Relaxed structures: Sn(100) on ZrO2(001) (tetragonal zirconia structure)

The metal film is strained to fit the substrate, and the learned potential PET-MAD placed it. DFT then relaxed the substrate's upper half and the film's two nearest planes, with the rest of the film rigid.

The strained film alone (64 Sn atoms), relaxed in r2SCAN+rVV10:
64
Lattice="3.5935 10.7805 0 -10.7805 7.187 0 0 0 32.3984" pbc="T T F"
Sn -1.804 7.796 17.776
Sn -4.943 3.342 17.878
Sn -7.375 8.287 17.91
Sn -1.565 10.943 17.887
Sn 0.667 2.877 17.969
Sn -2.028 4.641 17.992
Sn -7.628 5.138 17.953
Sn 0.881 6.029 17.989
Sn -4.691 6.479 18.028
Sn -10.352 6.933 17.961
Sn 1.138 9.159 18.041
Sn -7.162 11.431 17.998
Sn -4.234 12.751 17.975
Sn -6.956 14.557 17.979
Sn -2.268 1.523 18.058
Sn -4.482 9.619 18.056
Sn -1.806 7.82 20.79
Sn 0.702 2.857 20.924
Sn -4.965 3.325 20.879
Sn -1.997 4.656 20.949
Sn -7.654 5.151 20.931
Sn 0.882 6.029 20.943
Sn -10.348 6.926 20.923
Sn -7.389 8.268 20.899
Sn -1.56 10.937 20.888
Sn -4.254 12.756 20.941
Sn -6.934 14.539 20.933
Sn -2.263 1.537 20.986
Sn -4.689 6.454 20.966
Sn 1.158 9.15 20.976
Sn -4.528 9.626 20.987
Sn -7.202 11.43 20.952
Sn -1.905 1.303 23.918
Sn -4.6 3.1 23.918
Sn 0.341 3.1 23.918
Sn -7.295 4.896 23.918
Sn -2.354 4.896 23.918
Sn 1.24 5.795 23.918
Sn -9.99 6.693 23.918
Sn -5.049 6.693 23.918
Sn -1.456 7.592 23.918
Sn -7.744 8.49 23.918
Sn -4.151 9.388 23.918
Sn 0.79 9.388 23.918
Sn -6.846 11.185 23.918
Sn -1.905 11.185 23.918
Sn -4.6 12.982 23.918
Sn -7.295 14.778 23.918
Sn -2.579 1.752 26.851
Sn -5.274 3.549 26.851
Sn -1.68 4.447 26.851
Sn -7.969 5.346 26.851
Sn -4.375 6.244 26.851
Sn 0.566 6.244 26.851
Sn -10.664 7.142 26.851
Sn -7.07 8.041 26.851
Sn -2.129 8.041 26.851
Sn 1.464 8.939 26.851
Sn -9.765 9.838 26.851
Sn -4.824 9.837 26.851
Sn -1.231 10.736 26.851
Sn -7.52 11.634 26.851
Sn -3.926 12.533 26.851
Sn -6.621 14.329 26.851

The substrate's slab alone (88 O and 44 Zr atoms), relaxed in r2SCAN+rVV10:
132
Lattice="3.5935 10.7805 0 -10.7805 7.187 0 0 0 32.3984" pbc="T T F"
O -1.832 3.592 5.5
O -9.019 7.185 5.5
O -5.426 7.185 5.5
O -1.832 7.185 5.5
O 1.761 7.185 5.5
O -9.019 10.779 5.5
O -5.426 10.779 5.5
O -1.832 10.779 5.5
O 1.761 10.779 5.5
O -5.426 14.372 5.5
O -1.832 14.372 5.5
Zr -3.631 3.592 6.444
Zr -0.037 3.592 6.444
Zr -7.224 7.185 6.444
Zr -3.631 7.185 6.444
Zr -0.037 7.185 6.444
Zr -7.224 10.779 6.444
Zr -3.631 10.779 6.444
Zr -0.037 10.779 6.444
Zr 3.556 10.779 6.444
Zr -7.224 14.372 6.444
Zr -3.631 14.372 6.444
O -0.031 1.795 7.387
O -7.218 5.389 7.387
O -3.624 5.389 7.387
O -0.031 5.389 7.387
O -7.218 8.982 7.387
O -3.624 8.982 7.387
O -0.031 8.982 7.387
O -7.218 12.576 7.387
O -3.624 12.576 7.387
O -0.031 12.576 7.387
O -7.218 16.169 7.387
O -1.819 3.592 8.101
O -9.005 7.186 8.101
O -5.412 7.186 8.101
O -1.819 7.186 8.101
O 1.775 7.186 8.101
O -9.005 10.779 8.101
O -5.412 10.779 8.101
O -1.819 10.779 8.101
O 1.775 10.779 8.101
O -5.412 14.373 8.101
O -1.819 14.373 8.101
Zr -1.796 1.796 9.085
Zr -5.389 5.389 9.085
Zr -1.796 5.389 9.085
Zr -8.983 8.983 9.085
Zr -5.389 8.983 9.085
Zr -1.796 8.983 9.085
Zr 1.798 8.983 9.085
Zr -8.983 12.576 9.085
Zr -5.389 12.576 9.085
Zr -1.796 12.576 9.085
Zr -5.389 16.17 9.085
O 0 1.797 10.118
O -7.187 5.39 10.118
O -3.594 5.39 10.118
O 0 5.39 10.118
O -7.187 8.984 10.118
O -3.594 8.984 10.118
O 0 8.984 10.118
O -7.187 12.577 10.118
O -3.594 12.577 10.118
O 0 12.577 10.118
O -7.187 16.171 10.118
O -5.392 3.593 10.73
O -1.798 3.593 10.73
O -8.985 7.187 10.73
O -5.392 7.187 10.73
O -1.798 7.187 10.73
O 1.796 7.187 10.73
O -8.985 10.78 10.73
O -5.391 10.78 10.73
O -1.798 10.78 10.73
O 1.796 10.78 10.73
O -5.391 14.374 10.73
Zr -3.595 3.588 11.728
Zr -0.001 3.588 11.728
Zr -7.188 7.181 11.728
Zr -3.595 7.181 11.728
Zr -0.001 7.181 11.728
Zr -7.188 10.775 11.728
Zr -3.595 10.775 11.728
Zr -0.001 10.775 11.728
Zr 3.592 10.775 11.728
Zr -7.188 14.368 11.728
Zr -3.595 14.368 11.728
O -0.005 1.791 12.699
O -7.192 5.385 12.699
O -3.599 5.385 12.699
O -0.005 5.385 12.699
O -7.192 8.978 12.699
O -3.599 8.978 12.699
O -0.005 8.978 12.699
O -7.192 12.572 12.699
O -3.599 12.572 12.699
O -0.005 12.572 12.699
O -7.192 16.165 12.699
O -1.808 3.587 13.439
O -8.995 7.181 13.439
O -5.401 7.181 13.439
O -1.808 7.181 13.439
O 1.786 7.181 13.439
O -8.995 10.774 13.439
O -5.401 10.774 13.439
O -1.808 10.774 13.439
O 1.786 10.774 13.439
O -5.401 14.368 13.439
O -1.808 14.368 13.439
Zr -1.816 1.791 14.374
Zr -5.41 5.384 14.374
Zr -1.816 5.384 14.374
Zr 1.777 5.384 14.374
Zr -9.003 8.978 14.374
Zr -5.41 8.978 14.374
Zr -1.816 8.978 14.374
Zr 1.777 8.978 14.374
Zr -5.41 12.571 14.374
Zr -1.816 12.571 14.374
Zr -5.41 16.165 14.374
O -0.018 1.79 15.314
O -7.205 5.384 15.314
O -3.611 5.384 15.314
O -0.018 5.384 15.314
O -7.205 8.977 15.314
O -3.611 8.977 15.314
O -0.017 8.977 15.314
O -7.205 12.571 15.314
O -3.611 12.571 15.314
O -0.018 12.571 15.314
O -7.205 16.164 15.314

The strained film alone (64 Sn atoms), relaxed in r2SCAN+rVV10:
64
Lattice="3.5935 10.7805 0 -10.7805 7.187 0 0 0 32.3984" pbc="T T F"
Sn 0.751 2.754 17.42
Sn -1.944 4.55 17.42
Sn 0.995 5.902 17.421
Sn -4.639 6.347 17.42
Sn -1.7 7.698 17.421
Sn -7.334 8.144 17.42
Sn 1.201 9.042 17.42
Sn -4.395 9.495 17.421
Sn -1.495 10.839 17.42
Sn -7.091 11.292 17.421
Sn 1.444 12.19 17.421
Sn -4.19 12.636 17.42
Sn -1.251 13.987 17.421
Sn -6.885 14.433 17.42
Sn -3.946 15.784 17.421
Sn -6.641 17.581 17.421
Sn 0.796 2.738 20.372
Sn -1.899 4.535 20.372
Sn 0.949 5.918 20.373
Sn -4.594 6.332 20.372
Sn -1.746 7.715 20.373
Sn -7.289 8.129 20.372
Sn 1.245 9.027 20.372
Sn -4.441 9.512 20.373
Sn -1.45 10.824 20.372
Sn -7.136 11.309 20.373
Sn 1.398 12.207 20.373
Sn -4.145 12.62 20.372
Sn -1.297 14.004 20.373
Sn -6.84 14.417 20.372
Sn -3.992 15.8 20.373
Sn -6.687 17.597 20.373
Sn 0.421 2.976 23.36
Sn -2.274 4.773 23.36
Sn 1.319 5.672 23.36
Sn -4.969 6.57 23.36
Sn -1.376 7.468 23.36
Sn -7.664 8.367 23.36
Sn -4.071 9.265 23.36
Sn 0.87 9.265 23.36
Sn -6.766 11.062 23.36
Sn -1.825 11.062 23.36
Sn 1.769 11.96 23.36
Sn -4.52 12.859 23.36
Sn -0.926 13.757 23.36
Sn -7.215 14.655 23.36
Sn -3.622 15.554 23.36
Sn -6.317 17.35 23.36
Sn -1.6 4.324 26.294
Sn -4.295 6.121 26.294
Sn 0.646 6.121 26.294
Sn -6.99 7.918 26.294
Sn -2.049 7.918 26.294
Sn 1.544 8.816 26.294
Sn -9.685 9.714 26.294
Sn -4.745 9.714 26.294
Sn -1.151 10.613 26.294
Sn -7.44 11.511 26.294
Sn -3.846 12.409 26.294
Sn 1.095 12.409 26.294
Sn -6.541 14.206 26.294
Sn -1.6 14.206 26.294
Sn -4.295 16.003 26.294
Sn -6.99 17.8 26.294
